Relaxed structures from a DFT study of these cases:
- tricarbonyl(2,3-dimethylbutadiene)ruthenium adsorbed on a full inhibitor layer of acetylacetone (enol) (bound by Hacac → C5H7O2* + ½ H2; 3.4 per nm²) on bare TiN(100)
- the reaction Ru(dmbd)(CO)3 → Ru(dmbd)(CO)2* + CO* (Ru(dmbd)(CO)3 = tricarbonyl(2,3-dimethylbutadiene)ruthenium) at a full inhibitor layer of acetylacetone (enol) (bound by Hacac → C5H7O2* + ½ H2; 3.4 per nm²) on bare TiN(100)
- the reaction [C5H7O2]* + Ru(dmbd)(CO)3 → [C5H7O2]Ru(dmbd)(CO)2* + CO (Ru(dmbd)(CO)3 = tricarbonyl(2,3-dimethylbutadiene)ruthenium) at a full inhibitor layer of acetylacetone (enol) (bound by Hacac → C5H7O2* + ½ H2; 3.4 per nm²) on bare TiN(100)
- the reaction Ru(dmbd)(CO)3 → Ru(CO)3* + dmbd* (Ru(dmbd)(CO)3 = tricarbonyl(2,3-dimethylbutadiene)ruthenium) at a full inhibitor layer of acetylacetone (enol) (bound by Hacac → C5H7O2* + ½ H2; 3.4 per nm²) on bare TiN(100)
- tricarbonyl(2,3-dimethylbutadiene)ruthenium adsorbed on a full inhibitor layer of acetylacetone (enol) (bound by Hacac → C5H7O2* + ½ H2; 3.4 per nm²), less one molecule per cell, on bare TiN(100)
- the reaction Ru(dmbd)(CO)3 → Ru(dmbd)(CO)2* + CO* (Ru(dmbd)(CO)3 = tricarbonyl(2,3-dimethylbutadiene)ruthenium) at a full inhibitor layer of acetylacetone (enol) (bound by Hacac → C5H7O2* + ½ H2; 3.4 per nm²), less one molecule per cell, on bare TiN(100)
- the reaction Ru(dmbd)(CO)3 → Ru(CO)3* + dmbd* (Ru(dmbd)(CO)3 = tricarbonyl(2,3-dimethylbutadiene)ruthenium) at a full inhibitor layer of acetylacetone (enol) (bound by Hacac → C5H7O2* + ½ H2; 3.4 per nm²), less one molecule per cell, on bare TiN(100)
- the reaction [C5H7O2]* + Ru(dmbd)(CO)3 → [C5H7O2]Ru(dmbd)(CO)2* + CO (Ru(dmbd)(CO)3 = tricarbonyl(2,3-dimethylbutadiene)ruthenium) at a full inhibitor layer of acetylacetone (enol) (bound by Hacac → C5H7O2* + ½ H2; 3.4 per nm²), less one molecule per cell, on bare TiN(100)

They can include metastable forms and reference structures, such as a clean host or a free molecule. Learned potentials proposed many of the starting structures, and made any amorphous part.

A slab (C34H45N80O13RuTi80), relaxed in r2SCAN+rVV10 with the first 80 atoms held:
253
Lattice="13.3585 0 0 0 13.3585 0 0 0 30" pbc="T T F"
N 0 0 6
N 6.679 0 6
Ti 4.676 0.668 6
Ti 11.355 0.668 6
N 2.672 1.336 6
N 9.351 1.336 6
Ti 0.668 2.004 6
Ti 7.347 2.004 6
N 5.343 2.672 6
N 12.023 2.672 6
Ti 3.34 3.34 6
Ti 10.019 3.34 6
N 1.336 4.008 6
N 8.015 4.008 6
Ti 6.011 4.676 6
Ti 12.691 4.676 6
N 4.008 5.343 6
N 10.687 5.343 6
Ti 2.004 6.011 6
Ti 8.683 6.011 6
N 0 6.679 6
N 6.679 6.679 6
Ti 4.676 7.347 6
Ti 11.355 7.347 6
N 2.672 8.015 6
N 9.351 8.015 6
Ti 0.668 8.683 6
Ti 7.347 8.683 6
N 5.343 9.351 6
N 12.023 9.351 6
Ti 3.34 10.019 6
Ti 10.019 10.019 6
N 1.336 10.687 6
N 8.015 10.687 6
Ti 6.011 11.355 6
Ti 12.691 11.355 6
N 4.008 12.023 6
N 10.687 12.023 6
Ti 2.004 12.691 6
Ti 8.683 12.691 6
Ti 0 0 8.112
Ti 6.679 0 8.112
N 4.676 0.668 8.112
N 11.355 0.668 8.112
Ti 2.672 1.336 8.112
Ti 9.351 1.336 8.112
N 0.668 2.004 8.112
N 7.347 2.004 8.112
Ti 5.343 2.672 8.112
Ti 12.023 2.672 8.112
N 3.34 3.34 8.112
N 10.019 3.34 8.112
Ti 1.336 4.008 8.112
Ti 8.015 4.008 8.112
N 6.011 4.676 8.112
N 12.691 4.676 8.112
Ti 4.008 5.343 8.112
Ti 10.687 5.343 8.112
N 2.004 6.011 8.112
N 8.683 6.011 8.112
Ti 0 6.679 8.112
Ti 6.679 6.679 8.112
N 4.676 7.347 8.112
N 11.355 7.347 8.112
Ti 2.672 8.015 8.112
Ti 9.351 8.015 8.112
N 0.668 8.683 8.112
N 7.347 8.683 8.112
Ti 5.343 9.351 8.112
Ti 12.023 9.351 8.112
N 3.34 10.019 8.112
N 10.019 10.019 8.112
Ti 1.336 10.687 8.112
Ti 8.015 10.687 8.112
N 6.011 11.355 8.112
N 12.691 11.355 8.112
Ti 4.008 12.023 8.112
Ti 10.687 12.023 8.112
N 2.004 12.691 8.112
N 8.683 12.691 8.112
N 6.682 0.004 10.246
Ti 4.643 0.657 10.21
Ti 11.318 0.65 10.22
Ti 0.698 2.006 10.221
Ti 7.385 2.009 10.225
N 5.345 2.671 10.233
N 12.021 2.668 10.238
Ti 3.305 3.339 10.223
Ti 9.992 3.351 10.231
Ti 6.044 4.685 10.21
Ti 12.707 4.684 10.226
N 4.004 5.343 10.236
N 10.687 5.344 10.249
Ti 1.971 6.021 10.23
Ti 8.666 5.992 10.22
N 6.675 6.685 10.246
Ti 11.376 7.344 10.238
Ti 4.669 7.353 10.224
N 9.356 8.015 10.245
Ti 0.68 8.679 10.239
Ti 7.353 8.689 10.224
N 5.339 9.354 10.24
Ti 3.316 10.033 10.229
Ti 10.01 10.051 10.24
N 8.012 10.688 10.214
Ti 12.692 11.333 10.245
Ti 6.017 11.354 10.242
Ti 2.023 12.677 10.233
Ti 8.702 12.669 10.248
N 13.357 13.356 10.246
N 2.672 1.331 10.257
N 9.354 1.335 10.261
N 1.331 4.011 10.264
N 8.014 4.005 10.267
N 13.355 6.684 10.266
N 2.673 8.016 10.265
N 12.021 9.347 10.254
N 1.331 10.686 10.276
N 4.014 12.018 10.26
N 10.696 12.02 10.268
Ti 6.684 0.003 12.226
Ti 5.347 2.672 12.198
Ti 12.025 2.669 12.206
Ti 4.007 5.349 12.21
Ti 9.337 8.013 12.228
Ti 5.344 9.35 12.224
Ti 0.005 13.348 12.225
N 4.703 0.679 12.294
N 11.384 0.674 12.313
N 0.652 1.985 12.336
N 7.33 1.993 12.35
N 10.033 3.344 12.331
N 3.356 3.35 12.325
N 5.982 4.666 12.306
N 12.668 4.661 12.307
Ti 10.676 5.348 12.304
N 2.021 6.002 12.309
N 8.687 6.02 12.291
N 4.677 7.347 12.32
N 11.332 7.348 12.321
N 0.663 8.686 12.311
N 7.339 8.681 12.319
Ti 12.003 9.351 12.315
N 3.36 10.023 12.307
N 10.024 10.002 12.316
Ti 8.019 10.683 12.337
N 6.012 11.359 12.334
N 12.701 11.358 12.349
N 1.994 12.697 12.328
N 8.675 12.712 12.329
Ti 2.666 1.345 12.381
Ti 9.347 1.335 12.408
Ti 1.325 4.002 12.423
Ti 8.001 4.011 12.433
Ti -0.001 6.672 12.419
Ti 6.683 6.688 12.389
Ti 2.671 8.015 12.414
Ti 1.338 10.68 12.443
Ti 4.017 12.038 12.398
Ti 10.685 12.031 12.425
O 6.749 6.673 14.316
O 2.951 1.298 14.369
O 9.625 1.26 14.381
O 1.164 3.964 14.383
O 7.844 4.049 14.405
O 0.074 6.616 14.362
O 2.744 8.054 14.369
O 1.468 10.629 14.417
O 10.775 11.991 14.419
O 4.218 12.069 14.413
O 10.516 5.543 14.49
C 8.193 10.772 14.486
O 11.636 9.131 14.552
H 5.109 3.372 14.831
H 11.68 3.245 14.951
C 3.938 1.587 15.121
H 3.389 3.667 15.107
C 10.542 1.455 15.243
C 10.165 6.27 15.346
C 10.92 8.625 15.335
C 4.228 3.041 15.399
H 10.019 3.512 15.422
C 4.779 12.608 15.413
C 3.071 8.404 15.545
C 2.097 10.714 15.523
C 11.216 12.431 15.523
C 10.874 2.871 15.599
C 0.889 4.084 15.62
C 7.429 4.131 15.608
C 0.349 6.524 15.594
C 6.765 6.533 15.574
O 8.345 10.882 15.611
H 2.009 12.835 15.618
C 4.763 0.624 15.705
H 0.57 8.62 15.743
H 7.399 2.006 15.802
H 6.169 8.565 15.825
C 11.241 0.429 15.876
H 0.493 2.004 15.871
H 4.41 6.775 15.875
H 5.672 10.733 15.938
C 2.869 9.682 16.077
H 12.539 10.84 16.05
C 0.609 5.301 16.238
C 6.937 5.295 16.206
C 1.894 11.986 16.296
C 0.93 2.824 16.445
C 7.537 2.879 16.441
H 4.486 3.203 16.447
C 3.615 7.303 16.405
C 0.323 7.786 16.391
C 6.731 7.795 16.354
H 7.793 8.151 16.425
C 5.503 11.711 16.379
H 5.432 0.959 16.488
C 11.74 11.429 16.503
H 11.24 2.965 16.622
H 2.821 6.568 16.566
Ru 10.017 7.613 16.601
H 11.822 0.697 16.75
H 1.962 2.537 16.659
H 12.662 7.946 16.744
H 10.938 10.73 16.742
H 0.877 12.013 16.69
H 6.451 12.153 16.684
H 8.535 2.797 16.879
H 3.243 9.849 17.079
H 2.588 12.082 17.13
H 6.815 2.877 17.257
H 0.601 5.312 17.322
H 6.753 5.256 17.272
H 0.985 7.747 17.254
H 4.899 11.583 17.282
H 0.401 2.945 17.39
H 3.977 7.656 17.369
H 6.362 7.669 17.366
H 12.085 11.9 17.421
H 11.693 5.695 17.808
C 11.251 6.646 18.081
H 9.655 4.508 18.308
C 9.983 9.029 18.341
H 9.423 9.959 18.34
H 11.958 7.346 18.518
C 9.907 6.608 18.599
H 11.041 9.152 18.554
C 9.287 7.869 18.795
H 8.191 5.299 18.889
C 9.277 5.296 18.962
H 7.42 8.897 19.046
H 7.289 7.139 19.257
C 7.93 8.006 19.413
H 9.542 5.023 19.99
H 8.054 8.127 20.495

A slab (C34H45N80O13RuTi80), relaxed in r2SCAN+rVV10 with the first 80 atoms held:
253
Lattice="13.3585 0 0 0 13.3585 0 0 0 30" pbc="T T F"
N 0 0 6
N 6.679 0 6
Ti 4.676 0.668 6
Ti 11.355 0.668 6
N 2.672 1.336 6
N 9.351 1.336 6
Ti 0.668 2.004 6
Ti 7.347 2.004 6
N 5.343 2.672 6
N 12.023 2.672 6
Ti 3.34 3.34 6
Ti 10.019 3.34 6
N 1.336 4.008 6
N 8.015 4.008 6
Ti 6.011 4.676 6
Ti 12.691 4.676 6
N 4.008 5.343 6
N 10.687 5.343 6
Ti 2.004 6.011 6
Ti 8.683 6.011 6
N 0 6.679 6
N 6.679 6.679 6
Ti 4.676 7.347 6
Ti 11.355 7.347 6
N 2.672 8.015 6
N 9.351 8.015 6
Ti 0.668 8.683 6
Ti 7.347 8.683 6
N 5.343 9.351 6
N 12.023 9.351 6
Ti 3.34 10.019 6
Ti 10.019 10.019 6
N 1.336 10.687 6
N 8.015 10.687 6
Ti 6.011 11.355 6
Ti 12.691 11.355 6
N 4.008 12.023 6
N 10.687 12.023 6
Ti 2.004 12.691 6
Ti 8.683 12.691 6
Ti 0 0 8.112
Ti 6.679 0 8.112
N 4.676 0.668 8.112
N 11.355 0.668 8.112
Ti 2.672 1.336 8.112
Ti 9.351 1.336 8.112
N 0.668 2.004 8.112
N 7.347 2.004 8.112
Ti 5.343 2.672 8.112
Ti 12.023 2.672 8.112
N 3.34 3.34 8.112
N 10.019 3.34 8.112
Ti 1.336 4.008 8.112
Ti 8.015 4.008 8.112
N 6.011 4.676 8.112
N 12.691 4.676 8.112
Ti 4.008 5.343 8.112
Ti 10.687 5.343 8.112
N 2.004 6.011 8.112
N 8.683 6.011 8.112
Ti 0 6.679 8.112
Ti 6.679 6.679 8.112
N 4.676 7.347 8.112
N 11.355 7.347 8.112
Ti 2.672 8.015 8.112
Ti 9.351 8.015 8.112
N 0.668 8.683 8.112
N 7.347 8.683 8.112
Ti 5.343 9.351 8.112
Ti 12.023 9.351 8.112
N 3.34 10.019 8.112
N 10.019 10.019 8.112
Ti 1.336 10.687 8.112
Ti 8.015 10.687 8.112
N 6.011 11.355 8.112
N 12.691 11.355 8.112
Ti 4.008 12.023 8.112
Ti 10.687 12.023 8.112
N 2.004 12.691 8.112
N 8.683 12.691 8.112
N 6.678 0.003 10.246
N 13.356 0.004 10.243
Ti 4.641 0.658 10.213
Ti 11.316 0.652 10.221
Ti 0.697 2.011 10.23
Ti 7.383 2.007 10.229
N 5.345 2.672 10.236
N 12.022 2.669 10.241
Ti 3.307 3.339 10.225
Ti 9.996 3.352 10.244
Ti 6.043 4.687 10.222
Ti 12.712 4.685 10.233
N 4.006 5.343 10.241
Ti 1.975 6.018 10.231
Ti 8.666 5.994 10.219
Ti 11.374 7.33 10.229
Ti 4.666 7.354 10.231
N 9.357 8.015 10.241
Ti 0.697 8.671 10.224
Ti 7.348 8.684 10.231
N 12.023 9.348 10.237
N 5.338 9.353 10.244
Ti 3.319 10.032 10.229
Ti 9.996 10.054 10.225
N 8.007 10.685 10.211
Ti 6.017 11.351 10.246
Ti 12.698 11.35 10.223
Ti 2.024 12.681 10.226
Ti 8.699 12.669 10.241
N 2.671 1.333 10.258
N 9.352 1.335 10.259
N 1.331 4.011 10.269
N 8.014 4.004 10.261
N 10.689 5.342 10.256
N 6.674 6.685 10.252
N 13.356 6.682 10.262
N 2.677 8.015 10.267
N 1.333 10.687 10.263
N 4.014 12.018 10.26
N 10.694 12.02 10.259
Ti 6.677 0.001 12.227
Ti 5.347 2.674 12.203
Ti 12.019 2.672 12.214
Ti 4.012 5.354 12.216
Ti 9.35 8.018 12.217
Ti 5.341 9.346 12.231
Ti 12.016 9.353 12.218
Ti 0.002 13.351 12.22
N 4.7 0.675 12.305
N 11.383 0.667 12.318
N 3.356 3.349 12.333
N 5.986 4.669 12.328
N 12.669 4.667 12.325
Ti 10.683 5.365 12.295
N 2.02 6.006 12.309
N 8.694 6.025 12.299
N 4.68 7.345 12.34
N 11.336 7.368 12.346
N 0.655 8.691 12.299
N 7.344 8.68 12.339
N 3.351 10.018 12.304
N 10.034 9.992 12.32
Ti 8.01 10.68 12.329
N 6.001 11.359 12.338
N 12.694 11.356 12.321
N 1.988 12.698 12.31
N 8.67 12.703 12.308
Ti 2.664 1.342 12.385
Ti 9.347 1.322 12.402
N 0.651 1.99 12.356
N 7.33 1.993 12.362
N 10.033 3.341 12.35
Ti 1.332 4.01 12.429
Ti 8.014 4.008 12.389
Ti 0.005 6.68 12.408
Ti 6.694 6.688 12.379
Ti 2.668 8.021 12.435
Ti 1.329 10.681 12.424
Ti 4.008 12.03 12.402
Ti 10.684 12.015 12.404
O 9.602 1.079 14.374
O 2.936 1.237 14.371
O 1.206 4.058 14.417
O 7.883 4.129 14.406
O -0.001 6.66 14.359
O 6.797 6.684 14.387
O 2.666 8.06 14.395
O 1.372 10.65 14.37
O 10.731 11.833 14.395
O 4.119 11.99 14.421
C 8.078 10.867 14.474
O 10.452 5.615 14.686
H 11.69 2.985 14.768
H 5.073 3.266 14.86
C 10.522 1.254 15.238
C 3.895 1.489 15.17
H 3.363 3.567 15.172
H 10.079 3.318 15.355
H 7.149 2.016 15.53
C 10.931 2.664 15.498
C 4.206 2.939 15.453
C 11.107 12.221 15.543
C 4.621 12.477 15.477
C 0.702 4.065 15.586
C 7.457 4.115 15.585
C 13.151 6.405 15.579
C 6.694 6.528 15.624
C 2.627 8.287 15.644
C 1.737 10.638 15.587
O 8.129 11.053 15.599
C 4.651 0.491 15.793
H 0.553 1.94 15.764
C 9.979 5.643 15.751
C 11.139 0.209 15.934
H 11.714 7.941 15.892
H 5.254 8.058 15.892
H 2.146 12.698 15.89
H 3.673 6.46 16.05
H 12.301 10.514 15.995
H 5.475 10.582 15.978
C 0.063 5.162 16.175
C 2.278 9.516 16.228
H 0.491 12.254 16.213
C 7.42 2.774 16.267
C 7.027 5.296 16.291
H 6.884 8.527 16.323
C 1.523 11.92 16.339
C 0.844 2.793 16.382
C 12.603 7.543 16.389
C 6.163 7.71 16.386
H 13.346 8.347 16.402
H 11.38 2.808 16.477
H 4.48 3.098 16.498
C 2.957 7.121 16.541
C 11.548 11.14 16.481
C 5.182 11.505 16.474
H 5.281 0.787 16.622
H 8.416 2.51 16.627
H 1.889 2.631 16.655
H 2.052 6.531 16.712
H 10.689 10.503 16.696
H 11.699 0.462 16.827
H 6.028 11.922 17.019
H 6.73 2.752 17.106
H 13.132 5.047 17.211
H 6.502 5.126 17.225
C 9.118 7.737 17.243
H 4.4 11.258 17.198
H 0.248 2.811 17.294
O 9.212 8.884 17.343
H 2.414 9.591 17.3
Ru 9.051 5.893 17.358
H 12.351 7.269 17.41
H 5.97 7.498 17.436
H 11.941 11.53 17.42
H 1.752 11.833 17.401
H 3.347 7.443 17.507
H 9.822 2.427 18.425
H 11.629 5.528 18.458
H 11.412 3.184 18.578
C 10.618 5.713 18.8
C 10.404 3.154 18.993
C 9.811 4.532 19.009
H 7.777 2.714 19.115
H 6.476 3.921 19.168
C 8.448 4.778 19.278
C 8.011 6.143 19.299
H 6.937 6.299 19.35
C 7.473 3.67 19.536
H 10.56 6.526 19.52
H 8.58 6.879 19.857
H 10.489 2.774 20.017
H 7.38 3.542 20.62

A slab (C25H35N80O10Ti80), relaxed in r2SCAN+rVV10 with the first 80 atoms held:
230
Lattice="13.3585 0 0 0 13.3585 0 0 0 25" pbc="T T F"
N 0 0 6
N 6.679 0 6
Ti 4.676 0.668 6
Ti 11.355 0.668 6
N 2.672 1.336 6
N 9.351 1.336 6
Ti 0.668 2.004 6
Ti 7.347 2.004 6
N 5.343 2.672 6
N 12.023 2.672 6
Ti 3.34 3.34 6
Ti 10.019 3.34 6
N 1.336 4.008 6
N 8.015 4.008 6
Ti 6.011 4.676 6
Ti 12.691 4.676 6
N 4.008 5.343 6
N 10.687 5.343 6
Ti 2.004 6.011 6
Ti 8.683 6.011 6
N 0 6.679 6
N 6.679 6.679 6
Ti 4.676 7.347 6
Ti 11.355 7.347 6
N 2.672 8.015 6
N 9.351 8.015 6
Ti 0.668 8.683 6
Ti 7.347 8.683 6
N 5.343 9.351 6
N 12.023 9.351 6
Ti 3.34 10.019 6
Ti 10.019 10.019 6
N 1.336 10.687 6
N 8.015 10.687 6
Ti 6.011 11.355 6
Ti 12.691 11.355 6
N 4.008 12.023 6
N 10.687 12.023 6
Ti 2.004 12.691 6
Ti 8.683 12.691 6
Ti 0 0 8.112
Ti 6.679 0 8.112
N 4.676 0.668 8.112
N 11.355 0.668 8.112
Ti 2.672 1.336 8.112
Ti 9.351 1.336 8.112
N 0.668 2.004 8.112
N 7.347 2.004 8.112
Ti 5.343 2.672 8.112
Ti 12.023 2.672 8.112
N 3.34 3.34 8.112
N 10.019 3.34 8.112
Ti 1.336 4.008 8.112
Ti 8.015 4.008 8.112
N 6.011 4.676 8.112
N 12.691 4.676 8.112
Ti 4.008 5.343 8.112
Ti 10.687 5.343 8.112
N 2.004 6.011 8.112
N 8.683 6.011 8.112
Ti 0 6.679 8.112
Ti 6.679 6.679 8.112
N 4.676 7.347 8.112
N 11.355 7.347 8.112
Ti 2.672 8.015 8.112
Ti 9.351 8.015 8.112
N 0.668 8.683 8.112
N 7.347 8.683 8.112
Ti 5.343 9.351 8.112
Ti 12.023 9.351 8.112
N 3.34 10.019 8.112
N 10.019 10.019 8.112
Ti 1.336 10.687 8.112
Ti 8.015 10.687 8.112
N 6.011 11.355 8.112
N 12.691 11.355 8.112
Ti 4.008 12.023 8.112
Ti 10.687 12.023 8.112
N 2.004 12.691 8.112
N 8.683 12.691 8.112
N 0.001 0.002 10.247
N 6.678 0.005 10.24
Ti 11.324 0.65 10.224
Ti 4.643 0.663 10.215
Ti 0.697 2.007 10.236
Ti 7.376 2.014 10.231
N 5.344 2.675 10.237
N 12.024 2.668 10.241
Ti 3.308 3.339 10.229
Ti 9.991 3.334 10.232
Ti 6.046 4.692 10.226
Ti 12.726 4.681 10.223
N 4.007 5.342 10.243
N 10.689 5.339 10.242
Ti 1.977 6.021 10.23
Ti 8.655 5.995 10.219
Ti 11.376 7.341 10.223
Ti 4.669 7.352 10.231
N 9.356 8.013 10.235
Ti 0.688 8.673 10.228
Ti 7.34 8.655 10.208
N 5.336 9.352 10.237
N 12.027 9.35 10.238
Ti 3.314 10.028 10.228
Ti 10.024 10.046 10.205
N 8.007 10.688 10.235
Ti 5.987 11.361 10.222
Ti 12.695 11.352 10.234
Ti 2.027 12.679 10.232
Ti 8.711 12.703 10.213
N 2.671 1.333 10.264
N 9.353 1.337 10.26
N 1.336 4.009 10.27
N 8.015 4.005 10.269
N 6.671 6.681 10.259
N 13.356 6.683 10.262
N 2.675 8.015 10.265
N 1.33 10.688 10.269
N 4.009 12.018 10.261
N 10.695 12.021 10.256
Ti 5.354 2.674 12.208
Ti 12.027 2.669 12.215
Ti 10.686 5.35 12.218
Ti 4.01 5.356 12.219
Ti 9.346 8.019 12.208
Ti 5.346 9.349 12.221
Ti 12.014 9.356 12.223
Ti 8.015 10.684 12.208
Ti 0 13.345 12.23
Ti 6.682 13.353 12.219
N 4.703 0.672 12.299
N 11.379 0.667 12.321
N 3.357 3.349 12.335
N 10.038 3.348 12.342
N 5.989 4.673 12.333
N 12.666 4.668 12.327
N 2.018 6.008 12.309
N 8.704 6.022 12.325
N 4.677 7.35 12.332
N 0.65 8.69 12.301
N 7.353 8.707 12.338
N 3.353 10.018 12.302
N 10.005 9.998 12.329
N 6.035 11.35 12.349
N 12.685 11.356 12.343
N 1.992 12.696 12.323
N 8.658 12.678 12.318
Ti 2.669 1.345 12.388
Ti 9.344 1.339 12.391
N 0.655 1.99 12.368
N 7.33 1.99 12.358
Ti 1.337 4.016 12.431
Ti 8.012 4.016 12.432
Ti 0.002 6.681 12.412
Ti 6.684 6.68 12.415
N 11.328 7.357 12.353
Ti 2.666 8.019 12.427
Ti 1.327 10.677 12.433
Ti 3.997 12.026 12.395
Ti 10.663 12.022 12.399
O 3.002 1.234 14.401
O 9.606 1.181 14.376
O 1.244 4.082 14.425
O 7.899 4.06 14.42
O 6.757 6.727 14.381
O 13.33 6.669 14.369
O 2.671 8.06 14.374
O 1.386 10.626 14.386
O 10.595 11.874 14.411
O 4.137 11.983 14.405
H 11.911 2.956 14.843
H 5.268 3.219 14.813
C 4.018 1.483 15.119
H 3.553 3.581 15.09
C 10.552 1.34 15.209
H 10.259 3.468 15.199
C 4.826 12.488 15.345
C 4.372 2.927 15.382
H 6.435 11.099 15.426
C 11.027 2.743 15.464
C 11.045 12.283 15.525
C 0.771 4.093 15.605
C 7.609 4.182 15.65
C 13.088 6.379 15.577
C 6.893 6.585 15.635
C 2.728 8.29 15.62
C 1.8 10.624 15.588
C 4.84 0.491 15.678
H 0.854 1.969 15.819
H 11.505 7.781 15.838
H 2.175 12.692 15.809
C 11.166 0.275 15.884
H 7.655 2.059 15.886
H 4.113 6.711 16.018
H 12.23 10.57 15.988
H 5.825 8.381 16.097
C 5.694 11.53 16.108
C 0.07 5.162 16.183
C 2.376 9.51 16.219
C 7.204 5.376 16.266
H 7.566 8.488 16.309
C 1.62 11.912 16.338
H 0.571 12.212 16.315
H 5.567 0.81 16.415
C 1.01 2.858 16.434
H 4.642 3.087 16.429
C 12.398 7.45 16.377
C 7.757 2.949 16.507
H 11.36 2.885 16.493
H 2.45 6.361 16.467
C 3.214 7.144 16.466
C 6.7 7.834 16.454
H 13.066 8.313 16.454
H 5.07 10.706 16.464
C 11.478 11.199 16.473
H 10.616 10.56 16.682
H 11.765 0.511 16.756
H 2.052 2.829 16.762
H 6.208 12 16.946
H 8.752 2.919 16.958
H 13.127 5.036 17.215
H 0.373 2.827 17.317
H 7.029 2.938 17.319
H 7.134 5.358 17.347
H 2.568 9.601 17.281
H 12.12 7.119 17.376
H 11.871 11.585 17.413
H 1.96 11.852 17.371
H 3.42 7.438 17.494
H 6.597 7.625 17.518
